Relaxed crystal structures

PbMg(BO3)2 (R-3), relaxed in r2SCAN:
{"group": "R-3", "cell": {"a": 4.799, "c": 15.26}, "sites": [["Pb", "3a", 0, 0, 0], ["Mg", "3b", 0, 0, 0.5], ["B", "6c", 0, 0, 0.2495], ["O", "18f", 0.0135, 0.2932, 0.249]]}

CaAl2SiO6 (P-1), relaxed in r2SCAN:
{"group": "P-1", "cell": {"a": 6.487, "b": 6.451, "c": 5.282, "alpha": 102.82, "beta": 101.26, "gamma": 83.85}, "sites": [["Ca", "2i", 0.6907, 0.3129, 0.2433], ["Al", "2i", 0.0871, 0.9053, 0.2567], ["Si", "2i", 0.1944, 0.3852, 0.216], ["Al", "2i", 0.3857, 0.1864, 0.7112], ["O", "2i", 0.0287, 0.1955, 0.1186], ["O", "2i", 0.0932, 0.6229, 0.3119], ["O", "2i", 0.3331, 0.3814, 0.9901], ["O", "2i", 0.1794, 0.0155, 0.6269], ["O", "2i", 0.6452, 0.1055, 0.8106], ["O", "2i", 0.3672, 0.3388, 0.4707]]}

CaAl2GeO6 (P-1), relaxed in r2SCAN:
{"group": "P-1", "cell": {"a": 6.553, "b": 6.557, "c": 5.338, "alpha": 102.13, "beta": 101.12, "gamma": 82.98}, "sites": [["Ca", "2i", 0.6835, 0.31, 0.241], ["Al", "2i", 0.0893, 0.9122, 0.2599], ["Ge", "2i", 0.1894, 0.3852, 0.2146], ["Al", "2i", 0.3871, 0.1826, 0.7097], ["O", "2i", 0.0167, 0.1867, 0.1156], ["O", "2i", 0.0897, 0.6382, 0.3271], ["O", "2i", 0.3355, 0.3845, 0.9749], ["O", "2i", 0.1811, 0.0183, 0.624], ["O", "2i", 0.6453, 0.1003, 0.8132], ["O", "2i", 0.3837, 0.3344, 0.4749]]}

MgGa2GeO6 (R3), relaxed in PBE0:
{"group": "R3", "cell": {"a": 4.969, "c": 13.439}, "sites": [["Ga", "3a", 0, 0, 0.149], ["Ga", "3a", 0, 0, 0.3583], ["Ge", "3a", 0, 0, 0.655], ["Mg", "3a", 0, 0, 0.8648], ["O", "9b", 0.2876, -0.0311, 0.2571], ["O", "9b", -0.3045, -0.0057, 0.7511]]}

CaGa2SiO6 (P21/c), relaxed in r2SCAN:
{"group": "P2_1/n", "cell": {"a": 9.831, "b": 8.772, "c": 5.384, "beta": 105.61}, "sites": [["Ca", "4e", 0.0029, 0.3138, 0.2475], ["Ga", "4e", -0.0045, 0.9046, 0.26], ["Si", "4e", 0.2915, 0.1034, 0.2133], ["Ga", "4e", 0.2854, 0.9088, 0.7169], ["O", "4e", 0.1172, 0.0919, 0.1178], ["O", "4e", 0.3605, 0.2685, 0.3133], ["O", "4e", 0.3614, 0.0421, 0.9898], ["O", "4e", 0.0948, 0.9143, 0.6337], ["O", "4e", 0.3699, 0.7348, 0.8454], ["O", "4e", 0.3545, 0.9894, 0.4598]]}

CaGa2SiO6 (P-1), relaxed in r2SCAN:
{"group": "P-1", "cell": {"a": 6.583, "b": 6.611, "c": 5.387, "alpha": 102.75, "beta": 100.78, "gamma": 83.1}, "sites": [["Ca", "2i", 0.6926, 0.3209, 0.2457], ["Ga", "2i", 0.0861, 0.8949, 0.2531], ["Si", "2i", 0.196, 0.3853, 0.2182], ["Ga", "2i", 0.3862, 0.1838, 0.7131], ["O", "2i", 0.0291, 0.2076, 0.1207], ["O", "2i", 0.0957, 0.6166, 0.3273], ["O", "2i", 0.3268, 0.3933, 0.9922], ["O", "2i", 0.1816, 0.0061, 0.629], ["O", "2i", 0.6504, 0.106, 0.835], ["O", "2i", 0.3742, 0.3336, 0.4593]]}
